Relaxed structures from a DFT study of these cases:
- an O vacancy with 2 N in place of 2 O beside it near the interface of amorphous Al2O3 on amorphous InGaZnO4
- an O vacancy near the interface of amorphous Al2O3 on amorphous InGaZnO4

They can include metastable forms and reference structures, such as a clean host or a free molecule. Learned potentials proposed many of the starting structures, and made any amorphous part.

A periodic cell (Al52Ga20In20N2O155Zn20, charge +2, net moment 2 μB), relaxed in r2SCAN:
269
Lattice="11 0 0 0 11 0 0 0 25.6374" pbc="T T T"
O 0.281 9.936 0.249
O 7.587 9.494 0.255
Ga 8.271 3.734 0.362
In 2.572 3.967 0.528
O 5.695 7.18 0.631
Zn 6.939 0.258 0.709
Zn 3.569 0.556 0.71
Ga 5.699 5.308 1.098
O 8.977 5.315 1.089
In 3.582 7.524 1.087
O 1.404 7.735 1.137
In 9.425 9.113 1.102
O 5.914 3.242 1.202
In 10.958 6.154 1.188
O 3.847 5.395 1.35
O 3.122 2.226 1.647
O 9.072 2.642 1.642
O 3.378 9.812 1.594
Zn 10.974 2.899 1.676
O 0.418 0.979 1.777
Zn 1.499 9.671 1.824
O 0.936 4.469 2.195
O 5.834 0.309 2.361
O 9.68 7.529 2.539
Ga 5.836 2.132 2.608
O 8.822 10.585 2.55
O 6.417 5.569 2.874
Zn 8.47 5.801 2.95
Ga 10.396 0.316 3.146
O 4.359 7.714 3.088
Ga 2.891 2.05 3.44
O 0.439 9.73 3.475
In 4.356 9.9 3.467
Zn 8.883 2.85 3.554
O 1.116 6.713 3.692
O 7.175 2.09 3.881
O 4.629 2.718 3.913
Ga 10.802 7.974 3.946
Zn 5.007 4.726 3.995
Ga 1.368 4.87 3.979
O 3.009 0.392 4.16
In 7.45 10.958 4.243
O 9.363 4.551 4.253
Zn 2.923 7.14 4.271
In 6.091 7.348 4.284
O 1.673 3.007 4.37
O 6.091 9.415 4.491
O 10.115 1.46 4.553
O 3.228 5.208 4.612
Zn 1.674 10.22 4.939
O 7.981 6.923 4.991
O 3.03 8.866 5.104
Ga 5.737 2.446 5.528
Zn 0.125 2.899 5.63
O 6.18 4.255 5.554
O 8.804 10.142 5.636
O 10.729 8.142 5.739
O 0.838 4.878 5.882
In 8.284 5.007 5.944
O 6.628 0.954 6.042
O 5.124 6.813 6.123
In 2.784 4.068 6.401
O 4.146 2.386 6.624
In 8.714 8.258 6.587
Zn 0.307 6.517 6.682
O 0.962 10.795 6.65
In 9.847 0.513 6.754
In 3.98 8.319 6.889
Zn 2.757 0.921 7.025
O 9.696 2.642 7.055
O 1.502 2.548 7.178
O 9.434 6.291 7.344
O 4.228 10.401 7.32
Zn 5.668 5.393 7.375
O 1.855 7.617 7.484
Ga 0.903 9.22 7.637
In 6.405 10.809 7.722
O 7.411 4.464 7.793
O 7.016 8.784 7.788
O 3.987 4.528 8.152
O 10.162 9.073 8.238
O 8.392 0.453 8.353
In 8.023 2.592 8.525
Ga 4.335 2.664 8.591
O 6.016 1.911 8.723
In 0.165 3.075 8.714
Zn 8.549 5.53 8.974
O 4.196 8.289 9.032
O 3.286 1.124 9.076
O 1.944 9.708 9.218
Ga 3.873 10.191 9.203
O 10.9 1.072 9.26
O 5.862 6.066 9.367
Zn 2.267 7.649 9.48
O 9.422 3.879 9.647
In 6.289 8.1 9.634
Ga 9.994 8.061 9.755
Zn 1.567 0.478 9.899
O 1.621 3.927 9.943
O 5.663 10.352 9.905
O 8.368 7.174 9.995
Ga 4.416 5.221 10.068
O 0.414 6.978 10.056
In 9.356 0.215 10.309
O 4.324 3.388 10.482
Zn 6.043 1.293 10.573
O 7.971 1.737 10.689
O 3.057 6.36 10.739
O 9.663 9.323 11.048
Ga 2.659 2.968 11.191
In 0.978 5.42 11.278
O 2.044 1.305 11.561
In 8.933 3.224 11.778
O 3.435 9.293 11.77
Zn 8.329 6.792 11.876
O 7.828 4.97 11.953
Ga 4.166 7.41 11.973
O 5.919 8.265 11.983
O 10.872 3.558 12.107
O 5.069 5.724 12.207
Zn 5.094 10.228 12.238
O 5.262 1.125 12.273
O 10.189 0.376 12.452
O 2.34 4.037 12.717
Ga 0.871 1.012 12.913
Ga 9.985 9.41 12.915
Al 6.479 5.044 13.031
O 8.477 8.087 13.207
O 0.361 5.708 13.264
O 0.564 8.406 13.273
Ga 2.356 9.14 13.293
Zn 3.885 4.712 13.543
O 3.163 7.361 13.491
N 8.01 2.191 13.576
Ga 6.082 1.961 13.66
O 5.583 3.707 13.703
Al 0.699 3.966 13.656
Ga 6.734 8.425 13.751
O 1.636 10.733 13.942
O 6.286 10.172 14.038
O 0.684 2.257 14.201
Al 0.606 6.995 14.389
N 7.16 5.832 14.621
O 9.577 10.002 14.634
In 9.264 1.006 14.809
O 3.151 9.249 15.132
O 5.718 7.643 15.236
O 4.025 5.707 15.306
Al 3.525 7.518 15.307
O 5.36 1.45 15.354
O 10.185 7.186 15.404
O 0.785 4.305 15.512
O 1.861 6.772 15.597
Al 6.153 10.886 15.647
O 3.022 3.357 15.746
Al 8.595 6.469 15.707
Al 1.941 10.403 15.709
Al 5.699 5.76 15.848
Al 1.246 2.534 15.939
Al 2.381 5.06 16.003
Al 9.864 8.887 15.957
O 7.778 0.263 16.254
O 2.034 1.018 16.35
O 10.341 2.068 16.311
O 8.207 8.176 16.296
Al 4.538 2.713 16.37
O 0.454 9.593 16.414
O 5.641 4.114 16.655
O 8.711 4.958 16.672
O 5.519 9.714 16.791
Al 6.556 8.218 16.933
Al 9.431 3.379 16.968
O 7.804 2.73 17.349
O 3.892 7.64 17.261
O 6.587 6.343 17.365
Al 7.121 4.366 17.573
O 2.687 10.168 17.677
Al 7.785 1.047 17.833
O 2.461 5.22 17.78
Al 4.155 9.296 17.821
O 4.194 1.942 17.92
O 1.336 2.67 18.041
Al 0.941 9.56 18.142
Al 2.525 1.066 18.151
Al 2.732 6.86 18.354
O 10.006 3.436 18.624
O 1.345 7.887 18.56
O 6.367 0.462 18.661
O 9.287 0.781 18.745
Al 1.256 4.335 18.741
O 6.779 8.475 18.705
O 10.202 9.062 18.68
Al 10.815 1.819 18.846
O 0.837 0.245 18.857
O 0.06 5.623 18.895
Al 7.197 6.756 19.138
O 7.478 4.739 19.278
O 8.945 6.752 19.297
Al 10.69 7.372 19.292
Al 9.408 4.982 19.423
Al 5.036 1.489 19.488
O 4.525 9.303 19.608
Al 9.454 10.282 19.705
Al 6.339 9.931 19.816
O 3.264 0.87 19.898
O 3.453 6.696 19.956
O 5.937 6.356 20.331
O 5.961 2.785 20.442
O 1.937 4.234 20.397
O 0.445 1.951 20.534
O 7.952 10.198 20.527
Al 4.84 7.74 20.75
Al 0.977 0.2 20.767
Al 6.112 4.602 20.825
O 2.019 9.727 20.824
O 5.501 0.332 20.895
O 0.103 7.403 21.019
Al 3.727 10.427 20.973
O 9.779 4.671 21.087
Al 2.971 5.491 21.144
O 10.415 10.428 21.127
O 6.201 8.755 21.431
Al 1.337 3.009 21.564
O 4.383 4.556 21.672
Al 6.57 1.633 21.832
Al 1.639 8.171 21.798
Al 0.074 5.775 21.95
O 3.613 8.286 21.99
O 1.852 6.31 22.22
Al 7.57 9.607 22.157
O 8.233 2.334 22.272
O 7.164 4.865 22.313
O 2.721 2.437 22.539
Al 8.812 4.169 22.484
O 1.022 0.46 22.563
O 0.534 4.03 22.71
O 3.849 10.904 22.787
Al 10.591 10.255 22.914
O 6.961 0.095 23.006
Al 4.152 3.366 22.969
O 9.046 9.079 23.003
O 5.608 2.389 23.145
O 9.79 5.946 23.186
O 0.745 8.856 23.284
Al 2.48 0.843 23.356
O 5.004 6.457 23.534
Al 4.142 7.937 23.634
Al 6.552 5.782 23.727
Al 9.266 7.48 23.817
Al 5.338 10.839 23.769
Al 8.701 1.717 23.892
O 9.999 0.538 24.202
O 9.316 3.529 24.211
O 7.56 7.183 24.202
O 5.375 9.13 24.253
Al 0.093 3.959 24.385
O 4.074 3.494 24.725
O 2.829 8.074 24.764
O 2.151 0.554 25.013
Al 5.725 2.658 25.049
Al 1.044 8.408 25.031
O 6.683 4.61 25.091
O 5.2 0.825 25.247
O 7.506 1.953 25.197
O 1.004 5.175 25.245
Al 6.567 8.246 25.228
O 10.261 7.694 25.269
O 0.573 2.592 25.378
Al 0.446 0.764 25.545

A periodic cell (Al52Ga20In20N2O155Zn20, charge +3, net moment 1 μB), relaxed in r2SCAN:
269
Lattice="11 0 0 0 11 0 0 0 25.6374" pbc="T T T"
O 0.277 9.943 0.241
O 7.587 9.496 0.278
Ga 8.265 3.74 0.352
In 2.571 3.988 0.518
O 5.666 7.165 0.558
Zn 6.945 0.265 0.73
Zn 3.559 0.584 0.722
Ga 5.697 5.316 1.085
O 8.972 5.33 1.054
In 3.583 7.542 1.084
O 1.412 7.751 1.126
In 9.434 9.13 1.106
O 5.941 3.273 1.202
In 10.959 6.168 1.174
O 3.846 5.408 1.357
O 3.127 2.261 1.648
O 9.076 2.665 1.643
O 3.381 9.835 1.594
Zn 10.977 2.918 1.67
O 0.412 0.996 1.775
Zn 1.502 9.695 1.811
O 0.935 4.493 2.189
O 5.851 0.341 2.386
O 9.687 7.542 2.534
Ga 5.851 2.167 2.611
O 8.819 10.611 2.558
O 6.435 5.615 2.856
Zn 8.477 5.814 2.912
O 4.394 7.75 3.072
Ga 10.39 0.351 3.153
Ga 2.909 2.102 3.443
O 0.439 9.763 3.459
In 4.367 9.94 3.461
Zn 8.897 2.887 3.553
O 1.138 6.756 3.675
O 7.185 2.138 3.886
O 4.648 2.775 3.906
Ga 10.816 8.005 3.933
Zn 5.026 4.78 3.985
Ga 1.382 4.914 3.961
O 3.032 0.446 4.16
O 9.376 4.596 4.232
Zn 2.944 7.189 4.251
In 6.126 7.394 4.271
In 7.447 10.999 4.251
O 1.698 3.055 4.386
O 6.086 9.459 4.524
O 10.133 1.511 4.563
O 3.248 5.263 4.6
Zn 1.681 10.279 4.904
O 8.006 6.986 5.009
O 3.041 8.922 5.071
Ga 5.761 2.504 5.52
Zn 0.14 2.964 5.648
O 6.2 4.315 5.556
O 8.812 10.199 5.643
O 10.765 8.209 5.726
O 0.844 4.934 5.855
In 8.32 5.064 5.93
O 6.664 1.026 6.054
O 5.164 6.869 6.117
In 2.792 4.133 6.377
O 4.149 2.453 6.601
In 8.746 8.316 6.589
O 0.978 10.877 6.62
In 9.847 0.583 6.749
Zn 0.352 6.578 6.657
In 4.038 8.406 6.836
Zn 2.736 1.003 6.991
O 9.716 2.712 7.097
O 1.506 2.649 7.213
Zn 5.711 5.437 7.346
O 9.488 6.341 7.326
O 4.27 10.49 7.272
O 1.909 7.681 7.431
Ga 0.929 9.269 7.559
In 6.425 10.894 7.737
O 7.467 4.524 7.787
O 7.063 8.875 7.83
O 4.003 4.593 8.143
O 10.2 9.117 8.191
O 8.405 0.522 8.37
Ga 4.329 2.714 8.555
In 8.036 2.661 8.561
O 6.023 2.002 8.717
In 0.163 3.132 8.763
Zn 8.635 5.58 8.942
O 3.261 1.205 9.04
O 4.253 8.378 8.982
Ga 3.883 10.29 9.129
O 1.982 9.774 9.15
O 10.891 1.143 9.319
O 5.928 6.093 9.368
Zn 2.352 7.746 9.412
In 6.317 8.134 9.62
Ga 10.097 8.117 9.721
O 9.422 3.942 9.767
Zn 1.557 0.495 9.902
Ga 4.458 5.25 10
O 0.529 7.035 10.001
O 8.476 7.218 9.987
O 5.591 10.503 9.952
O 1.556 3.95 10.073
In 9.332 0.262 10.323
O 4.32 3.439 10.47
Zn 5.991 1.44 10.596
O 7.938 1.779 10.713
O 3.172 6.45 10.703
O 9.951 9.427 10.983
Ga 2.683 2.946 11.217
In 1.233 5.608 11.291
O 2.049 1.28 11.573
Zn 8.498 6.682 11.808
O 5.93 8.373 11.814
O 3.396 9.281 11.812
In 8.918 3.203 11.872
Ga 4.229 7.475 11.993
Zn 4.952 10.393 12.12
O 5.128 1.296 12.285
O 7.945 4.978 12.318
O 5.154 5.811 12.26
O 10.829 2.975 12.425
O 10.041 0.369 12.588
O 2.377 4.172 12.657
Ga 0.746 1.151 12.889
Ga 10.074 9.409 12.886
O 8.56 8.147 12.972
O 0.21 5.511 13.118
Al 6.478 5.169 13.212
O 0.545 8.224 13.19
Ga 2.259 9.098 13.262
Ga 6.883 8.634 13.436
Zn 3.888 4.879 13.539
O 3.163 7.296 13.485
N 7.868 2.165 13.61
Ga 5.955 2.057 13.713
Al 0.788 3.84 13.655
O 5.574 3.843 13.925
O 6.201 10.238 13.927
O 1.355 10.628 13.871
O 1.354 2.239 14.197
Al 0.459 6.8 14.27
O 9.534 9.845 14.637
In 9.102 0.842 14.709
N 6.897 6.178 14.794
O 6.238 7.561 14.887
O 3.024 9.226 15.093
O 10.074 7.047 15.288
Al 3.276 7.487 15.332
O 5.286 1.414 15.4
O 4.003 5.776 15.395
O 0.745 4.244 15.499
O 1.709 6.656 15.5
Al 1.784 10.387 15.616
Al 6.058 10.82 15.589
Al 8.511 6.418 15.818
Al 1.314 2.47 15.947
O 3.031 3.37 15.893
Al 9.909 8.761 15.938
O 10.328 2.02 16.01
Al 2.316 5.015 16.038
Al 5.591 5.621 16.084
O 7.69 0.068 16.228
O 2.027 0.917 16.399
Al 4.484 2.626 16.477
O 8.356 8.095 16.51
O 0.443 9.493 16.453
O 8.56 4.814 16.608
O 5.488 9.539 16.688
Al 9.43 3.255 16.819
O 5.598 4.027 16.854
Al 6.72 8.289 17.041
O 7.807 2.521 17.218
O 3.765 7.61 17.212
O 6.466 6.48 17.392
Al 7.152 4.072 17.643
Al 7.753 0.871 17.801
O 2.451 5.204 17.8
Al 4.154 9.22 17.835
O 2.686 10.085 17.79
O 4.132 1.838 18.003
O 1.264 2.627 18.019
Al 2.492 0.928 18.203
Al 0.941 9.486 18.2
Al 2.728 6.821 18.414
O 9.884 3.327 18.522
O 1.303 7.783 18.564
O 6.312 0.368 18.653
O 9.273 0.684 18.697
Al 1.295 4.272 18.759
O 6.884 8.504 18.787
O 10.216 8.998 18.768
O 0.809 0.21 18.861
Al 10.77 1.773 18.87
O 0.049 5.501 18.91
Al 7.187 6.718 19.135
O 8.934 6.634 19.219
O 7.449 4.64 19.265
Al 10.662 7.282 19.294
Al 9.398 4.869 19.401
Al 4.983 1.391 19.556
O 4.558 9.211 19.612
Al 9.442 10.23 19.742
Al 6.338 9.896 19.886
O 3.202 0.762 19.992
O 3.479 6.658 19.994
O 5.957 6.305 20.331
O 5.941 2.716 20.443
O 1.97 4.182 20.407
O 0.424 1.939 20.532
O 7.945 10.243 20.587
Al 0.994 0.176 20.763
Al 6.098 4.542 20.83
Al 4.883 7.68 20.816
O 1.941 9.633 20.781
O 5.492 0.265 20.932
O 0.045 7.331 21.024
Al 3.676 10.261 21.043
O 9.755 4.604 21.079
O 10.408 10.444 21.146
Al 2.979 5.45 21.171
O 6.242 8.71 21.463
Al 1.334 2.972 21.577
O 4.389 4.506 21.677
Al 6.575 1.585 21.842
Al 1.569 8.132 21.789
Al 0.053 5.725 21.948
O 3.631 8.388 21.965
O 1.852 6.307 22.206
Al 7.581 9.599 22.202
O 8.221 2.312 22.273
O 7.147 4.836 22.305
Al 8.786 4.137 22.487
O 1.046 0.432 22.554
O 2.712 2.422 22.56
O 0.541 4.024 22.704
O 3.842 10.884 22.825
Al 10.593 10.254 22.922
O 6.974 0.089 23.045
Al 4.154 3.326 22.976
O 9.061 9.07 23.024
O 5.597 2.336 23.152
O 9.775 5.916 23.183
O 0.733 8.838 23.277
Al 2.482 0.832 23.372
O 5.014 6.526 23.358
Al 4.149 7.994 23.618
Al 6.529 5.8 23.691
Al 9.27 7.459 23.82
Al 5.338 10.87 23.796
Al 8.692 1.701 23.895
O 10.008 0.543 24.198
O 9.311 3.514 24.202
O 7.554 7.186 24.187
O 5.386 9.154 24.265
Al 0.082 3.966 24.38
O 4.085 3.508 24.723
O 2.835 8.078 24.747
O 2.143 0.562 25.027
Al 1.046 8.409 25.026
Al 5.733 2.671 25.056
O 6.657 4.621 25.054
O 7.508 1.96 25.206
O 1.003 5.186 25.229
Al 6.579 8.258 25.222
O 5.202 0.843 25.282
O 10.264 7.691 25.268
O 0.571 2.605 25.375
Al 0.438 0.778 25.549

A periodic cell (Al52Ga20In20N2O155Zn20, charge +4), relaxed in r2SCAN:
269
Lattice="11 0 0 0 11 0 0 0 25.6374" pbc="T T T"
O 0.28 9.935 0.242
Ga 8.25 3.748 0.284
O 7.587 9.488 0.285
In 2.582 3.995 0.51
O 5.686 7.171 0.598
Zn 6.898 0.233 0.725
Zn 3.545 0.59 0.722
Ga 5.696 5.313 1.097
O 8.972 5.315 1.062
In 3.593 7.548 1.078
O 1.421 7.747 1.133
In 9.436 9.135 1.108
O 5.924 3.272 1.203
In 10.974 6.169 1.17
O 3.846 5.416 1.361
O 3.393 9.833 1.597
O 3.1 2.265 1.651
O 9.098 2.783 1.652
Zn 0.024 2.91 1.661
O 0.38 0.991 1.756
Zn 1.513 9.691 1.804
O 0.925 4.504 2.21
O 5.851 0.352 2.392
O 9.703 7.531 2.53
Ga 5.883 2.175 2.622
O 8.835 10.602 2.587
O 6.439 5.607 2.872
Zn 8.476 5.827 2.919
O 4.405 7.748 3.083
Ga 10.411 0.34 3.17
Ga 2.932 2.11 3.452
O 0.463 9.759 3.464
In 4.4 9.954 3.454
Zn 8.933 2.88 3.579
O 1.161 6.759 3.708
O 7.216 2.137 3.893
O 4.67 2.78 3.913
Ga 10.827 8.004 3.929
Zn 5.03 4.783 4.007
Ga 1.381 4.907 3.983
O 3.055 0.448 4.157
O 9.37 4.612 4.22
In 7.488 0.01 4.295
Zn 2.965 7.187 4.259
In 6.144 7.4 4.27
O 1.719 3.055 4.401
O 10.153 1.539 4.536
O 6.12 9.464 4.519
O 3.25 5.265 4.617
Zn 1.711 10.279 4.902
O 8.025 6.993 5.003
O 3.073 8.921 5.064
Ga 5.749 2.499 5.544
O 6.209 4.31 5.58
Zn 0.164 2.903 5.666
O 10.76 8.2 5.723
O 8.856 10.24 5.704
O 0.835 4.919 5.87
In 8.332 5.072 5.928
O 6.652 1.022 6.067
O 5.185 6.859 6.114
In 2.789 4.146 6.412
O 4.145 2.46 6.614
In 8.748 8.327 6.591
O 1.019 10.864 6.623
Zn 0.355 6.576 6.654
In 4.075 8.406 6.838
In 9.902 0.539 6.916
Zn 2.758 1 7.002
O 9.714 2.685 7.112
O 1.506 2.64 7.225
O 9.491 6.345 7.327
O 4.27 10.485 7.28
Zn 5.71 5.434 7.369
O 1.931 7.668 7.406
Ga 0.966 9.257 7.561
O 7.484 4.538 7.783
O 7.057 8.872 7.816
In 6.416 10.898 7.76
O 4.012 4.602 8.162
O 10.224 9.138 8.176
O 8.372 0.513 8.439
Ga 4.324 2.73 8.577
In 8.032 2.665 8.573
O 6.023 2.021 8.727
In 0.156 3.133 8.772
O 3.265 1.201 9.044
Zn 8.64 5.589 8.951
O 4.269 8.369 8.981
Ga 3.886 10.28 9.144
O 10.871 1.099 9.238
O 1.994 9.757 9.157
O 5.952 6.087 9.364
Zn 2.371 7.713 9.386
In 6.333 8.139 9.624
Ga 10.121 8.136 9.715
O 9.409 3.937 9.768
Zn 1.548 0.492 9.878
O 5.599 10.504 9.945
O 0.534 7.02 9.96
O 8.499 7.236 9.976
O 1.548 3.949 10.069
Ga 4.512 5.253 10.091
In 9.34 0.281 10.38
O 4.316 3.43 10.483
Zn 5.987 1.431 10.604
O 7.927 1.786 10.75
O 3.171 6.456 10.7
O 10.006 9.438 10.981
Ga 2.671 2.946 11.218
In 1.23 5.615 11.283
O 2.024 1.279 11.55
Zn 8.516 6.702 11.805
O 5.938 8.352 11.804
O 3.403 9.294 11.817
In 8.905 3.216 11.913
Ga 4.229 7.49 11.98
O 5.143 5.78 12.189
Zn 4.93 10.414 12.175
O 5.124 1.312 12.293
O 7.928 5.002 12.272
O 10.833 2.977 12.401
O 10.034 0.38 12.573
O 2.369 4.18 12.649
Ga 0.743 1.151 12.886
Ga 10.089 9.414 12.89
O 8.564 8.176 12.95
O 0.193 5.511 13.103
Al 6.471 5.173 13.185
O 0.549 8.212 13.183
Ga 2.253 9.091 13.259
Ga 6.884 8.639 13.427
Zn 3.873 4.899 13.535
O 3.185 7.287 13.477
N 7.867 2.208 13.626
Al 0.78 3.843 13.645
Ga 5.974 2.075 13.717
O 5.555 3.859 13.902
O 6.176 10.234 13.919
O 1.336 10.621 13.857
O 1.351 2.242 14.185
Al 0.443 6.791 14.269
O 9.534 9.862 14.629
In 9.07 0.856 14.705
N 6.887 6.179 14.769
O 6.225 7.559 14.856
O 3.011 9.225 15.079
O 10.056 7.052 15.278
Al 3.273 7.487 15.329
O 5.28 1.42 15.39
O 3.999 5.774 15.39
O 0.735 4.247 15.483
O 1.706 6.654 15.484
Al 1.771 10.385 15.609
Al 6.04 10.822 15.584
Al 8.493 6.421 15.812
Al 1.302 2.47 15.939
O 3.019 3.369 15.885
Al 9.894 8.768 15.93
O 10.322 2.021 15.999
Al 2.307 5.013 16.029
Al 5.59 5.619 16.071
O 7.673 0.066 16.221
O 2.016 0.916 16.387
O 0.433 9.489 16.444
Al 4.474 2.627 16.471
O 8.339 8.105 16.493
O 8.546 4.817 16.602
O 5.475 9.54 16.683
Al 9.418 3.256 16.806
O 5.591 4.027 16.843
Al 6.712 8.298 17.046
O 7.799 2.517 17.211
O 3.753 7.612 17.203
O 6.46 6.487 17.377
Al 7.143 4.067 17.638
Al 7.744 0.869 17.796
O 2.441 5.203 17.789
Al 4.141 9.221 17.83
O 2.674 10.085 17.779
O 4.123 1.836 17.995
O 1.256 2.624 18.011
Al 2.481 0.927 18.194
Al 0.928 9.484 18.19
Al 2.716 6.819 18.403
O 9.875 3.327 18.511
O 1.294 7.783 18.561
O 6.304 0.368 18.653
O 9.264 0.682 18.691
Al 1.293 4.267 18.755
O 6.877 8.503 18.79
O 10.205 8.995 18.759
O 0.801 0.206 18.858
Al 10.761 1.772 18.864
O 0.05 5.497 18.919
Al 7.182 6.713 19.127
O 8.929 6.628 19.203
O 7.435 4.642 19.26
Al 10.655 7.281 19.29
Al 9.394 4.867 19.393
Al 4.973 1.392 19.55
O 4.55 9.215 19.608
Al 9.436 10.228 19.736
Al 6.334 9.901 19.884
O 3.197 0.76 19.986
O 3.475 6.656 19.979
O 5.954 6.311 20.331
O 5.926 2.72 20.443
O 1.978 4.172 20.399
O 0.419 1.936 20.527
O 7.94 10.245 20.586
Al 0.987 0.172 20.758
Al 6.092 4.546 20.823
Al 4.874 7.689 20.789
O 1.94 9.63 20.788
O 5.487 0.269 20.934
O 0.033 7.331 21.023
Al 3.67 10.262 21.038
O 9.742 4.605 21.074
O 10.404 10.437 21.141
Al 2.975 5.449 21.159
O 6.231 8.715 21.466
Al 1.336 2.966 21.568
O 4.389 4.52 21.684
Al 6.562 1.588 21.831
Al 1.562 8.124 21.783
Al 0.046 5.72 21.938
O 3.631 8.365 21.963
O 1.844 6.3 22.195
Al 7.578 9.597 22.198
O 8.212 2.304 22.264
O 7.142 4.83 22.304
Al 8.777 4.118 22.473
O 1.038 0.428 22.553
O 2.714 2.418 22.559
O 0.535 4.015 22.693
O 3.838 10.872 22.824
Al 10.589 10.244 22.913
Al 4.153 3.328 22.973
O 9.056 9.063 23.023
O 6.985 0.093 23.054
O 5.595 2.331 23.157
O 9.787 5.907 23.194
O 0.726 8.827 23.278
Al 2.479 0.826 23.366
O 5.007 6.51 23.432
Al 4.149 7.99 23.616
Al 6.535 5.793 23.69
Al 9.277 7.455 23.817
Al 5.336 10.862 23.788
Al 8.661 1.662 23.879
O 9.995 0.526 24.196
O 9.298 3.506 24.195
O 7.563 7.173 24.197
O 5.39 9.149 24.267
Al 0.075 3.961 24.366
O 4.085 3.502 24.724
O 2.836 8.085 24.751
O 2.137 0.56 25.024
Al 1.049 8.407 25.024
Al 5.719 2.655 25.06
O 6.666 4.621 25.062
O 7.509 1.956 25.222
O 1.001 5.17 25.235
Al 6.582 8.247 25.221
O 5.196 0.832 25.281
O 10.263 7.682 25.277
O 0.555 2.597 25.364
Al 0.426 0.77 25.529
